Relaxed structures: amorphous SiO2/HfO2 with an oxide layer of 75% Zr and 25% V

Each slab has the added oxide between SiO2 below and HfO2 above. Learned potentials melted, quenched and relaxed it. DFT then relaxed only its middle, for up to 12 steps.

A slab (Hf24O113Si24V2Zr6), relaxed in r2SCAN:
169
Lattice="10.5 0 0 0 10.5 0 0 0 29" pbc="T T F"
O 7.008 1.477 5.08
O 7.602 4.289 5.113
O 7.91 9.407 5.165
O 3.692 1.853 5.28
O 8.846 6.849 5.338
O 3.615 4.779 5.38
O 2.352 7.379 5.455
O 5.194 10.15 5.484
O 0.074 8.82 5.688
Si 6.789 10.482 5.724
Si 7.038 2.917 5.849
O 2.514 9.981 5.782
Si 9.007 8.393 5.891
Si 3.836 0.393 6.034
Si 3.943 3.288 6.034
Si 7.943 5.652 5.985
Si 2.973 6.073 6.203
Si 1.629 8.667 6.176
O 6.534 6.389 6.297
O 5.534 3.272 6.39
O 8.116 2.613 7.015
O 1.665 5.462 6.954
O 4.109 6.675 7.209
O 2.869 3.189 7.264
O 8.678 5.124 7.349
O 6.96 10.434 7.345
O 8.649 8.45 7.489
O 3.984 0.674 7.639
O 0.127 3.354 7.568
Si 5.672 6.67 7.628
Si 1.584 4.051 7.732
O 1.655 8.47 7.802
Si 9.042 3.619 7.863
O 6.181 8.06 8.324
Si 7.398 9.168 8.265
O 5.913 5.393 8.597
O 1.947 4.718 9.228
Si 3.741 0.452 9.251
O 8.778 3.391 9.44
Si 1.516 8.778 9.361
O 2.426 10.082 9.596
O 7.921 9.5 9.715
O 3.518 1.965 9.771
O 0.032 9.119 9.882
O 1.996 7.416 10.057
Si 5.466 5.218 10.157
O 4.904 10.283 10.209
Si 2.393 5.884 10.288
O 4.017 5.893 10.42
O 5.37 3.661 10.561
Si 9.131 8.98 10.657
O 0.549 3.258 10.815
Si 9.446 3.419 10.91
O 6.629 5.926 11.033
O 8.868 7.421 11.009
Si 4.172 2.688 11.057
O 6.959 0.901 11.247
O 9.045 4.859 11.578
Si 5.516 0.294 11.666
O 1.588 5.507 11.689
Si 8.088 6.18 11.669
O 3.049 3.487 11.842
O 9.091 2.174 11.87
Si 1.524 3.883 11.95
O 9.061 9.973 11.918
O 4.646 1.585 12.106
Si 8.224 0.838 12.222
O 5.677 9.945 13.022
O 7.844 6.491 13.249
O 0.87 3.589 13.383
O 7.931 1.029 13.79
O 6.222 4.271 13.969
O 5.036 6.897 13.973
O 10.287 7.602 14.01
O 0.266 10.492 14.045
V 6.398 5.909 14.202
Zr 0.17 5.443 14.255
O 9.133 3.941 14.434
Zr 10.129 1.953 14.495
Si 0.58 9.011 14.609
O 2.148 8.619 14.681
Zr 6.317 10.471 14.934
O 2.073 5.667 14.97
O 3.265 3.22 15.186
O 7.606 9.037 15.222
Zr 3.685 7.64 15.454
Zr 7.478 3.395 15.598
O 5.965 1.92 15.742
O 7.214 5.934 15.702
Zr 8.772 7.576 15.692
O 4.93 9.18 15.798
O 0.769 2.224 15.96
V 2.974 4.506 16.048
O 10.04 5.837 16.021
O 8.759 1.958 16.063
O 4.388 5.666 16.139
O 10.334 8.916 16.072
O 1.702 4.434 17.359
O 6.697 3.884 17.461
O 3.552 7.754 17.508
O 6.458 0.175 17.57
Hf 10.347 1.867 17.717
O 4.085 3.712 17.703
O 8.917 7.442 17.716
O 1.16 0.224 17.766
O 3.94 0.414 17.802
Hf 5.288 1.943 17.801
O 6.155 7.308 17.846
O 9.161 0.203 17.871
O 9.453 3.823 17.859
O 1.018 7.349 17.907
Hf 5.361 5.462 18.027
Hf 5.148 9.13 18.03
Hf 0.038 5.6 18.095
Hf 0 9.116 18.186
O 1.401 2.276 19.128
Hf 2.648 3.839 19.243
Hf 7.777 0.303 19.277
Hf 2.539 0.436 19.252
O 6.669 2.094 19.278
Hf 7.985 3.767 19.269
Hf 7.683 7.345 19.337
Hf 2.512 7.395 19.289
O 6.75 5.454 19.5
O 6.63 9.1 19.537
O 1.458 5.52 19.601
O 4.017 5.67 19.552
O 1.452 9.127 19.645
O 9.171 2.038 19.714
O 3.938 2.12 19.718
O 9.227 5.645 19.699
O 3.958 9.069 19.71
O 9.164 9.005 19.771
O 2.817 0.346 21.387
O 8.066 0.329 21.387
O 2.817 3.84 21.381
O 8.066 3.829 21.381
O 2.816 7.348 21.384
O 8.066 7.332 21.385
O 0.096 0.339 21.583
O 5.346 0.337 21.58
O 0.096 3.836 21.583
O 5.345 3.837 21.577
O 0.094 7.341 21.584
O 5.345 7.34 21.579
Hf 4.23 2.087 21.866
Hf 9.482 2.086 21.868
Hf 4.234 5.588 21.862
Hf 9.483 5.586 21.868
Hf 4.229 9.089 21.869
Hf 9.479 9.088 21.871
Hf 1.566 0.342 22.974
Hf 6.815 0.332 22.971
Hf 1.571 3.839 22.969
Hf 6.818 3.832 22.967
Hf 1.568 7.342 22.971
Hf 6.817 7.332 22.97
O 2.864 2.095 23.343
O 8.111 2.08 23.339
O 2.867 5.592 23.335
O 8.115 5.576 23.34
O 2.862 9.093 23.344
O 8.111 9.077 23.345
O 0.421 2.091 23.399
O 5.669 2.085 23.394
O 0.426 5.591 23.394
O 5.673 5.585 23.391
O 0.419 9.094 23.4
O 5.668 9.085 23.398

A slab (Hf24O113Si24V2Zr6), relaxed in r2SCAN:
169
Lattice="10.5 0 0 0 10.5 0 0 0 30" pbc="T T F"
O 0.666 5.363 5.49
O 9.705 2.914 5.572
O 4.953 0.424 5.931
O 2.442 7.147 5.86
O 10.183 0.298 5.999
O 7.594 1.298 6.011
O 0.193 8.203 6.097
O 2.316 9.972 6.097
Si 9.18 1.547 6.349
Si 10.303 4.247 6.306
O 4.221 5.457 6.339
Si 0.956 6.766 6.314
O 5.508 2.968 6.466
Si 6.073 1.426 6.613
O 6.653 5.391 6.604
O 4.506 8.368 6.559
Si 0.749 9.684 6.562
Si 3.874 9.891 6.634
O 9.153 5.271 6.765
Si 3.725 6.947 6.796
Si 5.353 4.503 6.983
O 0.578 3.699 7.627
Si 7.882 5.614 7.609
O 9.308 1.839 7.947
O 0.909 6.389 7.913
O 6.154 0.969 8.179
O 0.769 9.697 8.196
O 3.804 10.355 8.198
O 7.91 7.113 8.26
O 3.369 6.848 8.392
O 5.13 4.514 8.604
Si 10.492 2.656 8.723
O 7.689 4.542 8.831
Si 4.909 0.551 9.148
O 1.204 1.643 9.101
Si 2.011 6.292 9.099
Si 0.848 0.116 9.505
O 4.342 2.007 9.662
Si 6.292 4.807 9.711
Si 8.077 6.964 9.919
O 9.96 3.434 10.003
O 2.387 4.974 9.956
O 9.889 0.052 10.224
O 1.506 7.346 10.191
O 6.637 6.274 10.348
O 9.307 5.997 10.46
O 8.299 8.424 10.506
O 1.926 9.965 10.509
O 4.994 10.214 10.56
O 5.782 3.919 10.95
Si 4.664 2.733 11.055
Si 9.826 4.589 11.111
Si 1.581 8.553 11.241
Si 9.313 9.443 11.261
Si 2.347 4.677 11.571
O 3.307 3.348 11.721
O 0.757 4.677 11.887
O 0.088 8.655 11.881
O 5.367 1.724 12.092
Si 4.929 0.15 12.179
O 8.764 4.063 12.206
O 2.665 8.249 12.348
O 8.501 10.172 12.404
O 3.054 5.587 12.727
O 5.974 9.679 12.901
O 3.606 0.224 13.133
Si 7.435 9.882 13.585
O 6.561 4.748 13.68
V 8.211 4.33 13.852
Zr 4.606 4.724 13.948
Hf 2.551 7.456 14.114
O 7.473 0.701 14.478
O 7.766 8.571 14.464
O 9.088 5.633 14.574
Si 3.011 0.21 14.677
O 4.131 3.097 14.714
O 4.277 6.626 14.737
O 1.671 1.137 14.834
O 8.47 3.046 14.809
O 0.9 6.695 14.76
O 2.658 9.161 15.022
O 0.676 4.083 15.248
Si 0.018 5.544 15.436
O 3.973 0.72 15.885
Zr 8 1.359 16.248
Zr 1.227 2.459 16.23
O 5.262 4.843 16.256
Zr 7.726 8.614 16.456
Hf 4.622 2.46 16.629
V 4.683 6.388 16.551
O 5.989 7.468 16.64
O 9.3 9.903 16.627
O 6.553 2.537 16.739
O 6.627 10.198 16.811
O 9.923 1.895 16.963
O 10.144 5.787 16.981
O 2.971 6.259 16.971
O 2.833 3.363 17.102
O 1.482 1.268 18.224
Hf 10.127 0.213 18.281
O 4.594 1.109 18.479
O 8.117 0.919 18.572
O 4.789 3.696 18.633
Zr 2.983 4.903 18.578
O 4.822 6.2 18.562
O 7.976 6.207 18.627
O 7.848 8.803 18.597
O 1.132 9.241 18.639
O 8.091 3.695 18.734
O 1.038 4.075 18.729
O 4.564 9.04 18.706
Hf 9.68 4.996 18.766
Hf 6.346 10.263 18.892
Zr 2.93 10.35 18.952
Hf 6.428 5.009 19.118
O 2.637 6.597 19.842
O 10.07 6.54 19.977
O 10.064 1.295 20.085
Hf 1.165 2.558 20.137
Hf 4.574 7.62 20.132
Hf 8.202 2.287 20.16
Hf 4.648 2.373 20.193
Hf 8.119 7.642 20.157
Hf 1.048 7.909 20.186
O 2.859 1.247 20.411
O 6.369 1.237 20.353
O 2.946 3.8 20.533
O 6.326 6.471 20.523
O 9.851 3.756 20.632
O 2.869 9.041 20.634
O 6.332 9.004 20.611
O 9.786 8.978 20.636
O 6.358 3.736 20.679
O 1.106 2.614 22.29
O 4.609 2.612 22.285
O 8.107 2.616 22.285
O 1.114 7.865 22.272
O 4.609 7.863 22.283
O 8.108 7.865 22.276
O 1.114 5.14 22.474
O 4.611 5.139 22.475
O 8.112 5.143 22.473
O 1.112 10.394 22.469
O 4.613 10.391 22.481
O 8.11 10.393 22.476
Hf 2.862 4.024 22.769
Hf 6.362 4.026 22.764
Hf 9.86 4.028 22.769
Hf 2.861 9.277 22.761
Hf 6.362 9.277 22.766
Hf 9.861 9.28 22.755
Hf 1.11 1.359 23.87
Hf 4.612 1.363 23.87
Hf 8.111 1.364 23.869
Hf 1.114 6.616 23.858
Hf 4.613 6.61 23.865
Hf 8.113 6.615 23.861
O 2.861 2.656 24.245
O 6.359 2.657 24.239
O 9.854 2.66 24.247
O 2.856 7.908 24.235
O 6.365 7.905 24.238
O 9.863 7.911 24.226
O 2.857 0.214 24.289
O 6.364 0.214 24.297
O 9.863 0.216 24.286
O 2.864 5.466 24.29
O 6.362 5.464 24.289
O 9.863 5.471 24.288

A slab (Hf24O113Si24V2Zr6), relaxed in r2SCAN:
169
Lattice="10.5 0 0 0 10.5 0 0 0 30" pbc="T T F"
O 9.567 7.525 5.39
O 6.724 8.22 5.369
O 1.742 6.793 5.846
O 4.538 7.1 5.89
Si 8.147 7.855 6.158
Si 5.357 8.448 6.307
Si 0.199 6.823 6.368
O 7.968 3.675 6.539
O 10.166 5.298 6.618
Si 3.17 6.574 6.618
O 4.016 9.436 6.649
O 6.979 1.038 6.831
O 5.403 3.307 6.819
O 3.407 5.007 6.87
O 8.493 9.266 6.94
O 7.877 6.436 7.003
Si 6.842 2.643 7.167
Si 8.683 5.002 7.224
O 6.141 8.973 7.664
Si 7.304 10.127 7.652
Si 4.506 4.257 7.785
O 0.11 7.643 7.77
O 3.148 7.397 8.023
Si 3.329 9.028 8.098
O 1.824 9.548 8.347
O 5.345 5.358 8.699
O 6.963 2.756 8.777
O 3.683 3.305 8.797
O 8.854 4.557 8.798
Si 0.592 8.653 8.934
O 7.638 0.006 9.178
O 9.391 1.949 9.424
O 4.172 9.455 9.413
O 10.077 9.801 9.417
Si 8.354 3.182 9.494
Si 9.064 0.425 9.911
O 0.82 7.68 10.24
Si 5.12 5.776 10.314
Si 3.381 3.416 10.379
O 5.175 7.395 10.646
O 3.761 4.977 10.757
Si 4.668 8.977 10.843
O 4.231 2.146 10.919
O 1.905 3.225 10.975
O 8.018 3.269 11.036
O 6.186 5.024 11.281
O 5.591 10.3 11.36
O 9.187 0.488 11.537
Si 0.191 6.927 11.545
O 0.549 5.342 11.595
O 9.052 7.177 11.727
O 3.38 9.007 11.832
Si 5.041 1.26 11.985
Si 6.912 3.797 12.041
Si 1.007 3.889 12.162
O 10.223 2.919 12.298
O 6.066 2.456 12.559
Si 9.676 1.476 12.768
O 0.588 7.573 12.99
O 4.067 0.728 13.179
O 7.764 4.46 13.235
Si 3.587 9.649 13.311
O 0.476 0.872 13.563
O 1.768 3.921 13.616
Zr 9.172 7.786 13.622
O 8.417 1.566 13.752
O 4.741 8.75 13.964
O 2.268 9.597 14.213
Si 7.878 4.979 14.744
O 10.115 9.265 14.735
Si 0.895 10.271 14.664
O 7.653 8.736 14.789
O 6.371 5.599 14.957
O 8.968 6.189 14.98
Hf 7.488 1.876 15.476
O 5.921 0.453 15.622
Zr 2.137 3.881 15.582
O 8.222 3.771 15.715
Zr 5.674 8.857 15.679
O 4.006 4.492 16.143
O 1.058 5.418 16.119
O 1.038 0.273 16.198
O 3.03 1.948 16.287
V 5.377 5.521 16.397
Zr 8.763 9.474 16.434
O 8.746 0.914 16.491
O 4.815 7.072 16.486
O 4.129 9.547 16.929
O 0.911 2.889 17.003
O 6.278 2.449 17.11
Hf 4.673 1.086 17.185
Zr 10.103 6.155 17.152
O 10.113 8.207 17.182
Si 1.665 1.365 17.254
O 7.058 8.753 17.266
O 6.516 5.176 17.615
O 2.872 0.766 18.386
O 9.263 4.853 18.513
O 0.613 1.213 18.606
O 0.879 6.619 18.656
Zr 6.711 3.411 18.886
Hf 3.628 9.03 18.897
O 5.393 10.34 18.899
O 4.817 2.369 19.03
O 8.559 2.389 18.953
O 8.585 7.306 18.995
O 5.194 7.73 19.05
O 8.716 9.926 18.986
Hf 10.396 3.161 19.052
O 2.001 4.011 19.077
O 4.803 4.687 19.237
O 1.636 9.242 19.192
Hf 10.303 8.507 19.326
Hf 6.989 8.656 19.324
V 3.474 3.539 19.765
Hf 1.568 0.566 20.345
O 3.192 7.201 20.293
Hf 8.65 0.908 20.448
Hf 8.66 5.919 20.446
Hf 1.533 6.019 20.449
Hf 5.069 6.278 20.48
Hf 5.158 0.928 20.564
O 6.832 2.002 20.589
O 10.436 1.97 20.745
O 7.044 4.654 20.678
O 3.191 2.141 20.785
O 10.405 4.606 20.811
O 6.898 7.183 20.799
O 3.5 10.02 20.814
O 10.404 7.205 20.899
O 10.372 9.938 20.925
O 6.887 9.982 20.948
O 3.319 4.766 21.055
O 1.633 0.572 22.595
O 5.145 0.573 22.592
O 8.638 0.579 22.592
O 1.641 5.821 22.587
O 5.136 5.824 22.589
O 8.637 5.827 22.586
O 1.639 3.292 22.783
O 5.138 3.294 22.779
O 8.638 3.299 22.787
O 1.636 8.544 22.784
O 5.137 8.546 22.788
O 8.637 8.549 22.783
Hf 3.388 4.41 23.07
Hf 6.887 4.413 23.069
Hf 10.389 4.411 23.07
Hf 3.387 9.659 23.075
Hf 6.887 9.665 23.076
Hf 10.387 9.664 23.076
Hf 1.637 1.825 24.177
Hf 5.139 1.827 24.174
Hf 8.637 1.826 24.178
Hf 1.636 7.072 24.173
Hf 5.136 7.073 24.175
Hf 8.636 7.077 24.171
O 3.39 0.53 24.544
O 3.388 5.778 24.545
O 6.886 5.781 24.544
O 10.389 5.78 24.541
O 6.891 0.532 24.552
O 10.385 0.531 24.552
O 3.388 2.972 24.6
O 6.885 2.975 24.598
O 10.389 2.974 24.601
O 3.384 8.22 24.603
O 6.887 8.223 24.601
O 10.385 8.222 24.6

A slab (Hf24O113Si24V2Zr6), relaxed in r2SCAN:
169
Lattice="10.5 0 0 0 10.5 0 0 0 29" pbc="T T F"
O 8.241 4.316 5.031
O 5.349 4.508 5.163
O 0.232 5.026 5.15
O 10.277 2.437 5.552
O 2.716 5.594 5.564
O 0.695 7.567 5.62
Si 9.689 3.949 5.736
Si 6.854 4.629 5.845
O 0.072 10.287 5.799
O 8.18 1.117 5.992
Si 1.188 6.043 5.968
O 2.595 9.152 5.979
Si 3.985 4.705 6.089
O 5.634 1.477 6.212
O 3.477 3.138 6.327
Si 0.996 9.025 6.287
Si 9.772 1.103 6.351
O 6.851 6.189 6.355
O 5.046 8.304 6.792
Si 7.044 1.832 6.907
Si 4.295 1.884 7.025
O 6.988 3.467 6.997
Si 3.743 9.258 7.129
O 3.729 0.395 7.342
O 4.532 5.652 7.339
Si 5.669 6.847 7.295
O 9.613 4.097 7.363
O 0.929 5.877 7.579
O 0.747 9.041 7.898
O 9.845 1.242 8.002
O 7.288 1.22 8.403
O 4.702 2.615 8.409
Si 10.188 5.199 8.402
O 3.22 8.6 8.522
O 8.946 6.193 8.686
O 6.398 7.083 8.72
O 6.327 4.651 9.066
Si 8.711 1.36 9.213
Si 1.742 8.829 9.159
Si 7.42 5.841 9.302
Si 5.074 3.732 9.502
O 3.681 4.53 9.798
O 0.076 4.572 9.859
O 1.332 7.458 9.908
O 8.832 2.732 10.1
O 1.701 10.103 10.137
O 8.763 0.176 10.329
O 1.575 2.202 10.604
O 8.027 5.197 10.716
O 5.5 2.971 10.864
Si 9.246 4.113 10.876
Zr 2.19 4.059 10.96
Si 1.537 0.739 11.285
Si 0.903 7.154 11.433
O 9.786 7.129 11.499
Si 9.098 0.132 11.928
O 1.429 5.691 11.932
O 0.148 0.54 12.088
O 2.702 0.634 12.399
Si 4.949 3.05 12.38
O 3.377 3.482 12.42
O 9.827 4.086 12.366
O 1.569 8.262 12.386
O 7.277 7.113 12.582
O 8.837 9.211 12.637
O 4.312 6.872 12.665
Si 8.801 7.596 12.708
O 8.158 1.153 12.785
O 5.094 1.535 12.981
O 5.782 4.158 13.2
Si 3.85 0.654 13.512
Zr 5.896 6.088 13.559
Zr 2.872 7.675 13.749
O 4.057 9.635 14.046
Zr 0.216 5.066 14.075
O 9.437 6.923 14.06
Si 8.103 1.282 14.396
O 1.696 6.235 14.471
O 7.973 2.832 14.807
O 1.033 3.421 14.897
O 9.425 0.621 15.05
O 3.466 1.353 14.99
O 6.776 0.588 15.111
O 7.274 5.727 15.19
O 4.488 6.63 15.166
O 1.841 9.125 15.175
O 7.888 8.774 15.537
O 9.66 5.086 16.019
Si 6.756 9.767 16.024
Hf 8.617 6.989 16.086
Hf 0.121 10.003 16.095
Zr 3.26 10.032 16.123
Zr 2.285 2.699 16.174
O 5.284 9.085 16.226
Hf 7.612 3.961 16.288
O 5.541 4.456 16.438
O 2.923 4.728 16.424
O 10.405 8.005 16.429
V 4.342 5.581 16.512
O 1.572 0.813 16.593
O 7.007 7.089 17.606
O 3.861 2.357 17.71
O 6.726 2.74 17.749
O 9.033 3.343 17.715
O 6.911 10.174 17.668
O 2.108 9.054 17.808
O 4.297 6.715 17.936
Hf 10.475 4.689 18.038
O 9.81 9.903 17.987
O 1.436 3.287 18.109
O 9.351 6.504 18.105
O 4.221 10.115 18.226
Hf 5.571 8.371 18.277
Hf 5.54 1.31 18.389
Hf 0.304 8.042 18.447
O 1.374 6.214 18.522
O 2.024 0.705 19.512
Hf 2.919 2.806 19.453
Hf 8.067 3.027 19.497
Hf 3.017 6.55 19.545
Hf 7.907 6.617 19.525
V 2.744 9.723 19.465
Hf 8.401 10.191 19.495
O 7.104 4.83 19.585
O 6.988 1.21 19.777
O 3.671 4.681 19.829
O 6.904 8.451 19.757
O 9.728 4.589 19.915
O 4.211 8.265 19.924
O 9.463 1.327 19.985
O 4.425 1.554 20.034
O 9.461 8.276 19.982
O 1.704 8.375 20.033
O 3.097 3.023 21.618
O 8.347 3.017 21.618
O 3.096 6.518 21.618
O 8.345 6.52 21.618
O 3.095 10.017 21.616
O 8.345 10.019 21.619
O 0.376 3.018 21.814
O 5.625 3.018 21.816
O 0.374 6.514 21.815
O 5.625 6.52 21.813
O 0.372 10.017 21.814
O 5.626 10.019 21.815
Hf 4.513 1.268 22.099
Hf 9.761 1.268 22.1
Hf 4.511 4.769 22.101
Hf 9.761 4.765 22.101
Hf 4.511 8.269 22.1
Hf 9.76 8.265 22.1
Hf 1.849 3.017 23.204
Hf 7.098 3.017 23.205
Hf 1.848 6.515 23.204
Hf 7.097 6.518 23.203
Hf 1.847 10.016 23.201
Hf 7.099 10.018 23.205
O 0.704 1.268 23.627
O 3.145 1.269 23.569
O 5.953 1.267 23.63
O 8.396 1.271 23.576
O 0.702 4.766 23.631
O 3.145 4.771 23.576
O 5.951 4.769 23.628
O 8.393 4.769 23.573
O 0.704 8.266 23.625
O 3.146 8.267 23.575
O 5.954 8.27 23.627
O 8.396 8.268 23.576

A slab (Hf24O113Si24V2Zr6), relaxed in r2SCAN:
169
Lattice="10.5 0 0 0 10.5 0 0 0 30" pbc="T T F"
O 6.974 1.133 5.484
O 1.548 0.157 5.709
O 4.211 0.313 5.665
O 9.504 0.503 5.674
O 8.792 3.213 5.674
Si 8.408 1.641 6.073
O 10.424 8.464 6.202
Si 5.689 0.572 6.335
O 9.564 5.928 6.322
Si 2.854 0.858 6.381
Si 0.152 10.073 6.368
O 3.076 2.492 6.456
Si 8.686 4.574 6.619
O 7.142 5.053 6.601
O 6.045 9.573 6.829
Si 9.586 7.378 7.099
O 4.683 4.481 7.218
O 8.088 7.968 7.199
O 5.433 1.809 7.372
Si 4.251 2.934 7.517
O 8.391 1.663 7.708
Si 5.97 5.375 7.665
O 5.741 6.997 7.744
Si 6.633 8.383 7.742
O 2.651 0.529 7.991
O 0.504 2.255 8.046
O 0.215 10.229 8.003
O 9.149 4.119 8.113
Si 9.465 2.589 8.51
Si 1.196 0.878 8.625
O 10.138 7.206 8.633
O 3.826 2.789 9.057
O 6.43 4.784 9.101
O 6.766 9.087 9.184
O 9.418 2.208 10.081
O 1.178 0.909 10.23
Si 10.097 7.385 10.214
O 1.996 4.179 10.425
Si 3.448 3.475 10.474
Si 6.103 4.23 10.59
O 8.655 6.786 10.69
Si 6.277 9.379 10.702
O 5.348 0.198 10.832
O 6.19 2.629 10.858
O 4.545 4.628 10.864
O 0.861 6.579 10.86
O 10.093 8.868 10.85
O 9.875 4.53 11.031
Si 0.019 1.619 11.144
Si 0.915 4.998 11.3
O 5.465 8.141 11.348
O 3.668 2.242 11.51
Si 5.18 1.597 11.636
O 7.189 4.838 11.614
Si 8.654 5.452 11.592
O 7.601 9.601 11.6
Si 9.151 9.604 11.945
O 9.709 0.584 12.065
O 0.732 2.587 12.197
O 3.373 7.179 12.613
Si 4.823 7.863 12.813
O 1.316 5.002 12.896
O 9.194 5.825 13.053
O 5.412 1.429 13.229
O 9.291 8.973 13.471
O 5.757 6.784 13.593
O 4.648 9.23 13.693
Zr 2.115 6.6 13.96
O 1.41 8.645 13.952
Zr 0.873 3.126 14.122
Si 9.292 5.783 14.649
Zr 4.623 0.395 14.726
V 10.457 8.692 14.723
O 10.066 1.699 14.754
O 2.623 0.74 14.963
O 7.553 2.773 14.97
O 2.537 3.614 14.959
O 10.463 6.913 15.041
O 10.079 4.445 15.149
O 7.825 6.199 15.069
Si 6.249 6.62 15.127
O 3.216 6.285 15.429
Si 8.625 1.652 15.512
O 7.957 0.185 15.616
O 5.646 5.318 15.924
O 6.004 8.009 15.871
O 0.237 9.809 15.967
V 1.536 0.582 16.317
Zr 3.589 4.524 16.498
O 5.253 0.202 16.62
O 5.007 2.89 16.597
Zr 6.945 3.746 16.601
O 1.153 2.132 16.883
Hf 7.081 9.341 16.89
O 8.803 2.305 17.038
O 8.606 8.118 16.97
O 8.455 5.026 17.233
O 1.684 5.053 17.397
Zr 10.305 4.147 17.526
O 2.402 0.003 17.571
Hf 5.162 1.478 18.328
O 4.234 5.011 18.384
O 7.12 0.244 18.507
O 6.747 2.851 18.528
Hf 8.67 6.925 18.592
O 6.601 8.142 18.633
O 3.364 2.396 18.654
O 10.321 0.343 18.797
O 0.031 8.034 18.753
O 10.179 5.601 18.932
O 3.398 7.653 18.855
O 10.387 2.859 19.018
Hf 1.536 6.579 19.037
Hf 8.706 1.539 19.133
Hf 1.513 1.58 19.141
O 7.103 5.674 19.319
Hf 5.21 6.572 19.293
O 4.855 10.4 19.689
Hf 10.395 9.346 20.243
Hf 3.446 3.899 20.28
O 2.13 5.32 20.313
Hf 3.356 9.119 20.297
Hf 6.869 9.406 20.251
O 1.792 10.403 20.262
Hf 6.726 3.96 20.37
O 8.531 7.968 20.481
O 8.582 0.001 20.551
O 5.193 2.625 20.626
O 8.317 2.723 20.694
O 1.589 7.937 20.743
O 1.91 2.581 20.773
O 5.058 5.234 20.766
O 5.18 8.028 20.788
O 3.376 3.85 22.4
O 6.888 3.847 22.403
O 10.384 3.849 22.403
O 3.38 9.097 22.395
O 6.888 9.097 22.397
O 10.383 9.098 22.396
O 3.379 1.32 22.595
O 6.884 1.32 22.593
O 10.381 1.321 22.598
O 3.382 6.569 22.596
O 6.88 6.568 22.592
O 10.38 6.568 22.596
Hf 1.63 2.436 22.887
Hf 5.131 2.434 22.879
Hf 8.633 2.438 22.885
Hf 1.63 7.683 22.878
Hf 5.132 7.684 22.88
Hf 8.631 7.686 22.878
Hf 3.38 5.098 23.987
Hf 6.881 5.1 23.986
Hf 10.38 5.098 23.989
Hf 3.38 10.345 23.982
Hf 6.883 10.349 23.982
Hf 10.381 10.346 23.983
O 1.63 0.991 24.413
O 5.132 0.993 24.405
O 8.63 0.995 24.412
O 1.633 3.802 24.363
O 5.128 3.803 24.351
O 8.636 3.803 24.362
O 1.629 6.245 24.41
O 5.132 6.245 24.413
O 8.627 6.247 24.41
O 1.633 9.049 24.352
O 5.132 9.052 24.351
O 8.634 9.052 24.353
